Relaxed structures from a DFT study of W(CO)6 adsorbed on β-Si3N4(0001) with 6.0 NH2 and 6.0 NH per nm²

They can include metastable forms and reference structures, such as a clean host or a free molecule. Learned potentials proposed many of the starting structures, and made any amorphous part.

A slab (C6H45N69O6Si45W), relaxed in r2SCAN+rVV10 with the first 60 atoms held:
172
Lattice="13.1581 0 0 -6.5791 11.3953 0 0 0 30" pbc="T T F"
H 10.907 0.976 5
H 6.859 1.361 5
H 1.971 1.461 5
H 4.328 4.775 5
H 0.28 5.159 5
H 8.55 5.26 5
H -2.251 8.573 5
H 6.859 8.957 5
H 1.971 9.058 5
H 4.546 1.866 5.36
H -0.657 2.727 5.36
H 9.268 3.005 5.359
H -2.033 5.664 5.36
H 5.922 6.525 5.36
H 2.689 6.803 5.359
H 4.546 9.463 5.36
H -0.657 10.323 5.36
H -3.89 10.602 5.359
N 8.772 0 6.197
Si 10.487 0.212 6.197
Si 7.731 1.379 6.197
Si 1.52 2.207 6.197
N -0.203 2.392 6.197
N 4.609 2.426 6.197
N 8.752 2.779 6.197
N 2.193 3.798 6.197
Si 3.908 4.011 6.197
Si 1.152 5.177 6.197
Si 8.099 6.006 6.197
N -1.97 6.225 6.197
N 6.376 6.191 6.197
N 2.173 6.577 6.197
N -4.386 7.597 6.197
Si -2.672 7.809 6.197
Si 7.731 8.975 6.197
Si 1.52 9.804 6.197
N -0.203 9.989 6.197
N 4.609 10.023 6.197
N -4.406 10.375 6.197
N 4.386 0 7.649
N 10.985 1.02 7.649
N 1.97 1.372 7.649
N 6.782 1.406 7.649
Si 5.059 1.591 7.649
Si -1.152 2.42 7.649
Si 9.251 3.586 7.649
N -2.193 3.799 7.649
N 4.406 4.818 7.649
N 0.203 5.205 7.649
N 8.549 5.171 7.649
Si -1.52 5.389 7.649
Si 5.427 6.218 7.649
Si 2.672 7.384 7.649
N 4.386 7.597 7.649
N -2.173 8.617 7.649
N 1.97 8.969 7.649
N 6.782 9.003 7.649
Si 5.059 9.188 7.649
Si -1.152 10.017 7.649
Si -3.908 11.183 7.649
N 8.771 0 9.132
Si 10.493 0.201 9.102
Si 7.737 1.39 9.102
Si 1.506 2.207 9.102
N -0.219 2.391 9.095
N 4.616 2.412 9.096
N 8.759 2.792 9.095
N 2.193 3.798 9.132
Si 3.914 3.998 9.101
Si 1.159 5.188 9.102
Si 8.085 6.007 9.102
N -1.961 6.212 9.095
N 6.361 6.19 9.094
N 2.18 6.59 9.094
N -4.386 7.597 9.132
Si -2.665 7.798 9.102
Si 7.738 8.987 9.101
Si 1.506 9.805 9.101
N -0.22 9.99 9.096
N 4.617 10.011 9.094
N -4.397 10.389 9.096
N 10.989 1.004 10.556
N 1.954 1.375 10.558
N 6.793 1.419 10.558
Si 5.073 1.589 10.56
Si -1.163 2.409 10.556
Si 9.246 3.602 10.556
N -2.193 3.798 10.649
N 4.412 4.801 10.553
N 0.215 5.216 10.556
N 8.533 5.175 10.556
Si -1.504 5.385 10.556
Si 5.416 6.207 10.555
Si 2.667 7.399 10.555
N 4.386 7.597 10.646
N -2.168 8.601 10.558
N 1.952 8.972 10.553
N 6.794 9.017 10.553
Si 5.074 9.184 10.555
Si -1.161 10.006 10.56
Si -3.912 11.196 10.56
N 4.386 0 10.656
N -0.158 2.42 11.939
N 4.564 2.457 11.943
N 8.754 2.725 11.939
N 6.424 6.222 11.934
N -2.017 6.251 11.939
N 2.176 6.519 11.934
N -0.155 10.013 11.943
N 4.558 10.05 11.934
N -4.41 10.321 11.943
Si 10.475 0.227 12.018
Si 7.723 1.362 12.018
Si 1.537 2.209 12.018
Si 3.897 4.032 12.019
Si 1.145 5.16 12.018
Si 8.117 6.008 12.018
Si -2.682 7.824 12.018
Si 7.718 8.957 12.019
Si 1.542 9.803 12.019
N 8.77 0 12.184
N 2.193 3.797 12.184
N -4.385 7.598 12.184
H 4.157 1.826 12.633
H 9.511 2.678 12.62
H -0.496 3.1 12.62
H -2.437 5.618 12.62
H 2.937 6.466 12.612
H 6.09 6.908 12.612
H 4.131 9.417 12.612
H -3.66 10.284 12.633
H -0.498 10.68 12.633
N 10.915 1.129 13.427
N 6.724 1.308 13.437
N 2.083 1.37 13.437
N 4.331 4.957 13.41
N 0.144 5.09 13.427
N 8.678 5.177 13.427
N -2.229 8.716 13.437
N 6.7 8.87 13.411
N 2.125 8.965 13.411
H 5.312 5.169 13.529
H 1.819 8.009 13.531
H 6.026 9.613 13.53
H 1.732 0.429 13.556
H 11.895 1.335 13.555
H 6.084 2.082 13.556
H 8.366 4.224 13.555
H -0.525 5.836 13.555
H -1.238 8.883 13.557
H 10.495 0.79 14.282
H 7.258 1.144 14.28
H 1.958 1.915 14.281
H 3.927 4.616 14.269
H 0.647 4.895 14.282
H 8.595 5.71 14.282
H -2.639 8.337 14.28
H 7.198 8.691 14.27
H 2.03 9.486 14.271
O 4.439 2.638 15.627
O 0.079 10.025 15.673
O -4.497 10.093 15.653
C 4.417 1.679 16.248
C -0.748 10.527 16.281
C -3.658 10.57 16.267
W 4.382 0.009 17.43
C 5.83 0.845 18.613
C 2.935 0.876 18.591
C -2.22 9.752 18.639
O 2.125 1.36 19.235
O 6.637 1.313 19.273
O -2.231 8.831 19.315

A slab (C6H45N69O6Si45W), relaxed in r2SCAN+rVV10 with the first 60 atoms held:
172
Lattice="13.1581 0 0 -6.5791 11.3953 0 0 0 30" pbc="T T F"
H 10.907 0.976 5
H 6.859 1.361 5
H 1.971 1.461 5
H 4.328 4.775 5
H 0.28 5.159 5
H 8.55 5.26 5
H -2.251 8.573 5
H 6.859 8.957 5
H 1.971 9.058 5
H 4.546 1.866 5.36
H -0.657 2.727 5.36
H 9.268 3.005 5.359
H -2.033 5.664 5.36
H 5.922 6.525 5.36
H 2.689 6.803 5.359
H 4.546 9.463 5.36
H -0.657 10.323 5.36
H -3.89 10.602 5.359
N 8.772 0 6.197
Si 10.487 0.212 6.197
Si 7.731 1.379 6.197
Si 1.52 2.207 6.197
N -0.203 2.392 6.197
N 4.609 2.426 6.197
N 8.752 2.779 6.197
N 2.193 3.798 6.197
Si 3.908 4.011 6.197
Si 1.152 5.177 6.197
Si 8.099 6.006 6.197
N -1.97 6.225 6.197
N 6.376 6.191 6.197
N 2.173 6.577 6.197
N -4.386 7.597 6.197
Si -2.672 7.809 6.197
Si 7.731 8.975 6.197
Si 1.52 9.804 6.197
N -0.203 9.989 6.197
N 4.609 10.023 6.197
N -4.406 10.375 6.197
N 4.386 0 7.649
N 10.985 1.02 7.649
N 1.97 1.372 7.649
N 6.782 1.406 7.649
Si 5.059 1.591 7.649
Si -1.152 2.42 7.649
Si 9.251 3.586 7.649
N -2.193 3.799 7.649
N 4.406 4.818 7.649
N 0.203 5.205 7.649
N 8.549 5.171 7.649
Si -1.52 5.389 7.649
Si 5.427 6.218 7.649
Si 2.672 7.384 7.649
N 4.386 7.597 7.649
N -2.173 8.617 7.649
N 1.97 8.969 7.649
N 6.782 9.003 7.649
Si 5.059 9.188 7.649
Si -1.152 10.017 7.649
Si -3.908 11.183 7.649
N 8.772 0.001 9.132
Si 10.493 0.2 9.102
Si 7.738 1.39 9.102
Si 1.506 2.208 9.102
N -0.219 2.391 9.095
N 4.617 2.413 9.096
N 8.759 2.792 9.094
N 2.193 3.798 9.131
Si 3.914 3.999 9.102
Si 1.159 5.189 9.102
Si 8.085 6.007 9.102
N -1.962 6.212 9.094
N 6.359 6.19 9.095
N 2.181 6.591 9.095
N -4.386 7.597 9.13
Si -2.665 7.797 9.102
Si 7.738 8.987 9.102
Si 1.506 9.805 9.102
N -0.219 9.99 9.096
N 4.617 10.01 9.095
N -4.399 10.39 9.096
N 10.991 1.002 10.557
N 1.953 1.377 10.558
N 6.794 1.42 10.557
Si 5.074 1.588 10.558
Si -1.164 2.409 10.555
Si 9.247 3.603 10.554
N -2.193 3.798 10.645
N 4.411 4.8 10.557
N 0.216 5.219 10.555
N 8.532 5.175 10.554
Si -1.504 5.385 10.554
Si 5.416 6.205 10.558
Si 2.667 7.401 10.556
N -2.167 8.599 10.556
N 1.952 8.974 10.557
N 6.795 9.018 10.557
Si 5.075 9.183 10.557
Si -1.164 10.005 10.558
Si -3.912 11.198 10.557
N 4.386 0.001 10.652
N 4.386 7.596 10.65
N -0.16 2.425 11.938
N 4.562 2.454 11.943
N 8.757 2.725 11.936
N -2.018 6.248 11.935
N 6.423 6.214 11.939
N 2.171 6.527 11.938
N -0.157 10.02 11.94
N 4.562 10.048 11.939
N -4.403 10.323 11.942
Si 10.478 0.227 12.02
Si 7.728 1.363 12.015
Si 1.535 2.213 12.017
Si 3.894 4.027 12.02
Si 1.141 5.164 12.021
Si 8.118 6.007 12.018
Si -2.681 7.819 12.018
Si 7.724 8.959 12.019
Si 1.537 9.806 12.021
N 8.773 0 12.185
N 2.191 3.802 12.182
N -4.386 7.597 12.18
H 4.145 1.824 12.627
H 9.51 2.686 12.621
H -0.496 3.11 12.615
H -2.432 5.616 12.62
H 2.927 6.486 12.62
H 6.082 6.889 12.623
H 4.146 9.415 12.622
H -3.639 10.265 12.615
H -0.5 10.691 12.626
N 10.919 1.129 13.428
N 6.728 1.308 13.43
N 2.082 1.381 13.436
N 4.331 4.931 13.425
N 0.143 5.091 13.428
N 8.686 5.176 13.423
N -2.245 8.72 13.42
N 6.723 8.889 13.428
N 2.096 8.974 13.43
H 1.779 0.419 13.525
H 6.075 2.074 13.533
H 11.897 1.343 13.554
H 8.357 4.231 13.56
H 5.305 5.136 13.591
H -0.527 5.833 13.568
H 1.776 8.026 13.565
H -1.274 8.95 13.57
H 6.056 9.635 13.563
H 10.497 0.8 14.285
H 7.255 1.157 14.28
H 1.882 1.901 14.28
H 3.836 4.687 14.269
H 0.631 4.86 14.281
H 8.604 5.711 14.277
H -2.707 8.45 14.276
H 7.218 8.673 14.282
H 2.03 9.512 14.283
O -2.166 11.214 15.329
O 6.709 3.89 15.712
C 4.462 0.718 16.027
O 2.136 3.776 15.965
C 5.919 3.295 16.286
C 3.007 3.227 16.467
W 4.544 2.257 17.395
C 6.083 1.285 18.335
C 3.194 1.244 18.552
C 4.614 3.732 18.808
O 6.943 0.743 18.858
O 2.441 0.681 19.203
O 4.652 4.553 19.603

A slab (C6H45N69O6Si45W), relaxed in r2SCAN+rVV10 with the first 60 atoms held:
172
Lattice="13.1581 0 0 -6.5791 11.3953 0 0 0 30" pbc="T T F"
H 10.907 0.976 5
H 6.859 1.361 5
H 1.971 1.461 5
H 4.328 4.775 5
H 0.28 5.159 5
H 8.55 5.26 5
H -2.251 8.573 5
H 6.859 8.957 5
H 1.971 9.058 5
H 4.546 1.866 5.36
H -0.657 2.727 5.36
H 9.268 3.005 5.359
H -2.033 5.664 5.36
H 5.922 6.525 5.36
H 2.689 6.803 5.359
H 4.546 9.463 5.36
H -0.657 10.323 5.36
H -3.89 10.602 5.359
N 8.772 0 6.197
Si 10.487 0.212 6.197
Si 7.731 1.379 6.197
Si 1.52 2.207 6.197
N -0.203 2.392 6.197
N 4.609 2.426 6.197
N 8.752 2.779 6.197
N 2.193 3.798 6.197
Si 3.908 4.011 6.197
Si 1.152 5.177 6.197
Si 8.099 6.006 6.197
N -1.97 6.225 6.197
N 6.376 6.191 6.197
N 2.173 6.577 6.197
N -4.386 7.597 6.197
Si -2.672 7.809 6.197
Si 7.731 8.975 6.197
Si 1.52 9.804 6.197
N -0.203 9.989 6.197
N 4.609 10.023 6.197
N -4.406 10.375 6.197
N 4.386 0 7.649
N 10.985 1.02 7.649
N 1.97 1.372 7.649
N 6.782 1.406 7.649
Si 5.059 1.591 7.649
Si -1.152 2.42 7.649
Si 9.251 3.586 7.649
N -2.193 3.799 7.649
N 4.406 4.818 7.649
N 0.203 5.205 7.649
N 8.549 5.171 7.649
Si -1.52 5.389 7.649
Si 5.427 6.218 7.649
Si 2.672 7.384 7.649
N 4.386 7.597 7.649
N -2.173 8.617 7.649
N 1.97 8.969 7.649
N 6.782 9.003 7.649
Si 5.059 9.188 7.649
Si -1.152 10.017 7.649
Si -3.908 11.183 7.649
N 8.772 0 9.131
Si 10.493 0.2 9.102
Si 7.738 1.39 9.102
Si 1.505 2.208 9.102
N -0.219 2.392 9.095
N 4.618 2.413 9.096
N 8.759 2.793 9.095
N 2.193 3.799 9.131
Si 3.914 3.999 9.102
Si 1.159 5.189 9.102
Si 8.085 6.006 9.102
N -1.962 6.212 9.095
N 6.36 6.189 9.096
N 2.181 6.591 9.095
N -4.386 7.597 9.131
Si -2.665 7.797 9.102
Si 7.738 8.987 9.102
Si 1.506 9.805 9.102
N -0.219 9.988 9.095
N 4.617 10.009 9.095
N -4.398 10.389 9.095
N 10.989 1.003 10.555
N 1.953 1.377 10.555
N 6.795 1.421 10.557
Si 5.075 1.587 10.558
Si -1.164 2.408 10.556
Si 9.246 3.601 10.558
N 4.412 4.801 10.557
N 0.216 5.216 10.556
N 8.53 5.174 10.557
Si -1.504 5.386 10.557
Si 5.416 6.207 10.558
Si 2.667 7.4 10.557
N -2.17 8.6 10.556
N 1.954 8.974 10.556
N 6.795 9.015 10.555
Si 5.076 9.184 10.556
Si -1.163 10.005 10.557
Si -3.913 11.199 10.556
N 4.386 0 10.651
N -2.194 3.799 10.651
N 4.386 7.596 10.651
N -0.157 2.417 11.936
N 4.565 2.453 11.943
N 8.751 2.727 11.943
N 6.421 6.215 11.943
N -2.016 6.253 11.938
N 2.171 6.523 11.938
N -0.156 10.014 11.938
N 4.564 10.051 11.936
N -4.408 10.322 11.936
Si 10.479 0.228 12.021
Si 7.724 1.363 12.019
Si 1.536 2.207 12.02
Si 3.897 4.025 12.019
Si 1.143 5.159 12.02
Si 8.116 6.008 12.019
Si -2.683 7.825 12.019
Si 7.722 8.961 12.02
Si 1.54 9.806 12.02
N 8.773 0.002 12.186
N 2.193 3.797 12.186
N 8.77 7.597 12.186
H 4.133 1.819 12.616
H 9.515 2.671 12.616
H -0.501 3.087 12.623
H -2.43 5.619 12.619
H 2.928 6.48 12.619
H 6.088 6.906 12.616
H 4.155 9.418 12.623
H -3.655 10.285 12.623
H -0.497 10.691 12.619
N 10.917 1.132 13.421
N 6.718 1.288 13.422
N 2.101 1.375 13.421
N 4.335 4.933 13.423
N 0.142 5.089 13.427
N 8.684 5.174 13.423
N -2.243 8.728 13.427
N 6.719 8.888 13.421
N 2.101 8.974 13.427
H 6.03 2.016 13.548
H 8.397 4.215 13.55
H 5.309 5.164 13.549
H 1.793 0.427 13.579
H 11.891 1.34 13.58
H -0.521 5.839 13.565
H 1.784 8.025 13.565
H -1.263 8.927 13.565
H 6.052 9.628 13.579
H 10.436 0.885 14.274
H 7.197 1.054 14.279
H 2.127 1.914 14.274
H 3.892 4.634 14.279
H 0.633 4.864 14.28
H 8.648 5.707 14.279
H -2.683 8.414 14.28
H 7.173 8.596 14.274
H 2.049 9.512 14.28
O 4.45 2.186 15.725
O 9.045 2.763 15.73
O 6.25 6.45 15.725
C 5.23 2.767 16.325
C 8.15 3.147 16.328
C 6.362 5.484 16.325
W 6.579 3.8 17.473
C 6.815 2.151 18.662
C 5.03 4.419 18.659
C 7.887 4.831 18.662
O 6.949 1.232 19.329
O 4.167 4.762 19.325
O 8.615 5.407 19.329

A slab (C6H45N69O6Si45W), relaxed in r2SCAN+rVV10 with the first 60 atoms held:
172
Lattice="13.1581 0 0 -6.5791 11.3953 0 0 0 30" pbc="T T F"
H 10.907 0.976 5
H 6.859 1.361 5
H 1.971 1.461 5
H 4.328 4.775 5
H 0.28 5.159 5
H 8.55 5.26 5
H -2.251 8.573 5
H 6.859 8.957 5
H 1.971 9.058 5
H 4.546 1.866 5.36
H -0.657 2.727 5.36
H 9.268 3.005 5.359
H -2.033 5.664 5.36
H 5.922 6.525 5.36
H 2.689 6.803 5.359
H 4.546 9.463 5.36
H -0.657 10.323 5.36
H -3.89 10.602 5.359
N 8.772 0 6.197
Si 10.487 0.212 6.197
Si 7.731 1.379 6.197
Si 1.52 2.207 6.197
N -0.203 2.392 6.197
N 4.609 2.426 6.197
N 8.752 2.779 6.197
N 2.193 3.798 6.197
Si 3.908 4.011 6.197
Si 1.152 5.177 6.197
Si 8.099 6.006 6.197
N -1.97 6.225 6.197
N 6.376 6.191 6.197
N 2.173 6.577 6.197
N -4.386 7.597 6.197
Si -2.672 7.809 6.197
Si 7.731 8.975 6.197
Si 1.52 9.804 6.197
N -0.203 9.989 6.197
N 4.609 10.023 6.197
N -4.406 10.375 6.197
N 4.386 0 7.649
N 10.985 1.02 7.649
N 1.97 1.372 7.649
N 6.782 1.406 7.649
Si 5.059 1.591 7.649
Si -1.152 2.42 7.649
Si 9.251 3.586 7.649
N -2.193 3.799 7.649
N 4.406 4.818 7.649
N 0.203 5.205 7.649
N 8.549 5.171 7.649
Si -1.52 5.389 7.649
Si 5.427 6.218 7.649
Si 2.672 7.384 7.649
N 4.386 7.597 7.649
N -2.173 8.617 7.649
N 1.97 8.969 7.649
N 6.782 9.003 7.649
Si 5.059 9.188 7.649
Si -1.152 10.017 7.649
Si -3.908 11.183 7.649
N 8.772 0 9.131
Si 10.493 0.2 9.102
Si 7.738 1.39 9.102
Si 1.506 2.208 9.1
N -0.219 2.392 9.094
N 4.617 2.412 9.096
N 8.76 2.792 9.094
N 2.193 3.798 9.131
Si 3.914 3.998 9.103
Si 1.159 5.189 9.102
Si 8.085 6.006 9.102
N -1.962 6.212 9.095
N 6.36 6.19 9.095
N 2.181 6.591 9.095
N -4.386 7.597 9.131
Si -2.665 7.797 9.102
Si 7.738 8.986 9.102
Si 1.506 9.805 9.102
N -0.219 9.989 9.096
N 4.617 10.01 9.095
N -4.398 10.388 9.095
N 10.99 1.003 10.556
N 1.953 1.375 10.553
N 6.796 1.421 10.556
Si 5.076 1.587 10.557
Si -1.164 2.409 10.555
Si 9.247 3.602 10.555
N -2.193 3.799 10.646
N 4.411 4.8 10.557
N 0.216 5.218 10.557
N 8.531 5.174 10.556
Si -1.504 5.385 10.556
Si 5.415 6.206 10.557
Si 2.667 7.401 10.557
N 4.386 7.597 10.65
N -2.168 8.599 10.557
N 1.951 8.973 10.557
N 6.795 9.016 10.557
Si 5.075 9.184 10.557
Si -1.163 10.004 10.558
Si -3.911 11.197 10.555
N 4.387 -0.001 10.65
N -0.158 2.423 11.936
N 4.561 2.452 11.939
N 8.757 2.725 11.937
N -2.016 6.248 11.939
N 6.421 6.215 11.939
N 2.173 6.525 11.939
N -0.158 10.016 11.941
N 4.564 10.05 11.939
N -4.404 10.321 11.939
Si 10.477 0.227 12.019
Si 7.726 1.364 12.018
Si 1.537 2.213 12.009
Si 3.897 4.026 12.022
Si 1.144 5.162 12.02
Si 8.115 6.005 12.019
Si -2.682 7.82 12.018
Si 7.724 8.958 12.019
Si 1.537 9.806 12.02
N 8.772 0 12.182
N 2.193 3.799 12.181
N 8.771 7.595 12.182
H 4.154 1.82 12.627
H 9.512 2.681 12.62
H -0.495 3.101 12.618
H -2.433 5.615 12.621
H 2.93 6.481 12.621
H 6.078 6.888 12.623
H 4.152 9.418 12.624
H -3.643 10.268 12.616
H -0.496 10.697 12.621
N 10.917 1.131 13.427
N 6.727 1.298 13.423
N 2.084 1.369 13.421
N 4.331 4.926 13.429
N 0.148 5.088 13.432
N 8.677 5.174 13.427
N -2.248 8.722 13.426
N 6.726 8.89 13.429
N 2.1 8.975 13.428
H 1.749 0.418 13.516
H 11.9 1.325 13.553
H 6.061 2.044 13.564
H 8.366 4.222 13.561
H 5.307 5.131 13.583
H -0.521 5.833 13.566
H 1.786 8.025 13.565
H -1.273 8.947 13.56
H 6.067 9.641 13.577
H 10.504 0.785 14.282
H 7.207 1.056 14.278
H 1.925 1.899 14.267
H 3.863 4.646 14.279
H 0.656 4.889 14.282
H 8.615 5.708 14.282
H -2.673 8.391 14.281
H 7.218 8.658 14.28
H 2.041 9.512 14.281
O -2.011 11.281 15.392
O 6.527 11.342 15.846
C 3.79 0.279 16.126
O 2.322 3.815 16.153
C 0.855 0.31 16.439
C 2.372 2.785 16.652
W 2.457 0.952 17.546
C -4.031 10.509 18.447
C 4.045 1.579 18.676
O -3.978 9.484 18.95
C 1.177 1.604 19
O 4.931 1.926 19.308
O 0.465 1.97 19.816

A slab (C6H45N69O6Si45W), relaxed in r2SCAN+rVV10 with the first 60 atoms held:
172
Lattice="13.1581 0 0 -6.5791 11.3953 0 0 0 30" pbc="T T F"
H 10.907 0.976 5
H 6.859 1.361 5
H 1.971 1.461 5
H 4.328 4.775 5
H 0.28 5.159 5
H 8.55 5.26 5
H -2.251 8.573 5
H 6.859 8.957 5
H 1.971 9.058 5
H 4.546 1.866 5.36
H -0.657 2.727 5.36
H 9.268 3.005 5.359
H -2.033 5.664 5.36
H 5.922 6.525 5.36
H 2.689 6.803 5.359
H 4.546 9.463 5.36
H -0.657 10.323 5.36
H -3.89 10.602 5.359
N 8.772 0 6.197
Si 10.487 0.212 6.197
Si 7.731 1.379 6.197
Si 1.52 2.207 6.197
N -0.203 2.392 6.197
N 4.609 2.426 6.197
N 8.752 2.779 6.197
N 2.193 3.798 6.197
Si 3.908 4.011 6.197
Si 1.152 5.177 6.197
Si 8.099 6.006 6.197
N -1.97 6.225 6.197
N 6.376 6.191 6.197
N 2.173 6.577 6.197
N -4.386 7.597 6.197
Si -2.672 7.809 6.197
Si 7.731 8.975 6.197
Si 1.52 9.804 6.197
N -0.203 9.989 6.197
N 4.609 10.023 6.197
N -4.406 10.375 6.197
N 4.386 0 7.649
N 10.985 1.02 7.649
N 1.97 1.372 7.649
N 6.782 1.406 7.649
Si 5.059 1.591 7.649
Si -1.152 2.42 7.649
Si 9.251 3.586 7.649
N -2.193 3.799 7.649
N 4.406 4.818 7.649
N 0.203 5.205 7.649
N 8.549 5.171 7.649
Si -1.52 5.389 7.649
Si 5.427 6.218 7.649
Si 2.672 7.384 7.649
N 4.386 7.597 7.649
N -2.173 8.617 7.649
N 1.97 8.969 7.649
N 6.782 9.003 7.649
Si 5.059 9.188 7.649
Si -1.152 10.017 7.649
Si -3.908 11.183 7.649
N 8.774 0.001 9.124
Si 10.495 0.199 9.102
Si 7.739 1.385 9.092
Si 1.506 2.21 9.103
N -0.221 2.392 9.097
N 4.621 2.418 9.097
N 8.754 2.793 9.102
N 2.195 3.799 9.124
Si 3.913 4.003 9.101
Si 1.159 5.186 9.1
Si 8.087 6.007 9.102
N -1.968 6.208 9.092
N 6.362 6.19 9.097
N 2.181 6.589 9.092
N -4.386 7.596 9.128
Si -2.666 7.798 9.1
Si 7.739 8.988 9.103
Si 1.508 9.804 9.1
N -0.216 9.996 9.094
N 4.619 10.009 9.098
N -4.397 10.39 9.098
N 6.788 1.404 10.548
N 0.206 5.199 10.544
N -2.171 8.612 10.544
N 1.965 8.975 10.548
N 10.983 1.005 10.556
N 1.955 1.382 10.555
Si 5.064 1.6 10.565
Si -1.162 2.406 10.562
Si 9.236 3.599 10.568
N 4.409 4.811 10.55
N 8.535 5.174 10.56
Si -1.508 5.381 10.551
Si 5.426 6.206 10.564
Si 2.667 7.396 10.556
N 6.798 9.016 10.558
Si 5.078 9.183 10.561
Si -1.164 10.013 10.553
Si -3.913 11.206 10.56
N 4.386 0.01 10.66
N 10.953 3.791 10.667
N 4.392 7.594 10.662
N -0.162 2.4 11.944
N 4.592 2.493 11.945
N -1.994 6.268 11.921
N 2.143 6.529 11.927
N -0.143 10.011 11.922
N 4.579 10.051 11.947
N -4.414 10.344 11.946
Si 10.491 0.224 12.022
Si 7.74 1.321 11.97
Si 1.537 2.204 12.026
N 8.703 2.732 11.973
Si 3.876 4.049 12.015
Si 1.127 5.158 12.013
Si 8.153 6.029 12.021
N 6.443 6.199 11.955
Si -2.664 7.834 12.013
Si 7.727 8.976 12.023
Si 1.548 9.788 12.02
N 2.18 3.797 12.159
N -4.372 7.622 12.164
N 2.204 11.384 12.152
H 9.485 2.639 12.628
H -0.5 3.074 12.631
H -2.384 5.648 12.628
H 2.896 6.466 12.613
H 6.128 6.917 12.611
H 4.156 9.421 12.63
H -3.678 10.34 12.649
H 4.245 1.872 12.676
H -0.565 10.501 12.702
H 6.806 3.613 13.223
N 10.877 1.143 13.43
O 6.757 1.182 13.36
N 2.113 1.407 13.441
N 4.236 5.026 13.389
N 0.139 5.071 13.427
N 8.784 5.263 13.429
N -2.203 8.699 13.423
N 6.732 8.872 13.43
N 2.112 8.974 13.421
H 5.167 5.385 13.518
H 1.799 0.471 13.647
H 11.849 1.356 13.604
H -0.499 5.832 13.607
H 1.826 8.017 13.563
H 6.06 9.61 13.581
H 8.672 4.293 13.662
H -1.227 8.777 13.665
N 6.605 3.252 14.149
H 8.886 5.843 14.248
H -2.776 8.58 14.244
H 10.414 0.827 14.272
H 2.128 1.981 14.273
H 0.635 4.803 14.266
H 3.799 4.754 14.257
H 7.236 8.664 14.282
H 2.087 9.504 14.281
C 6.433 1.962 14.376
H 6.34 3.912 14.858
O -3.178 10.639 15.49
C -2.285 11.334 15.704
O 3.4 3.399 16.134
O 1.532 10.547 16.128
C 0.649 11.279 16.23
C 4.249 2.626 16.251
W 5.718 1.239 16.356
C 6.964 2.589 17.234
O 7.636 3.366 17.748
C 5.192 0.65 18.215
O 4.903 0.323 19.278
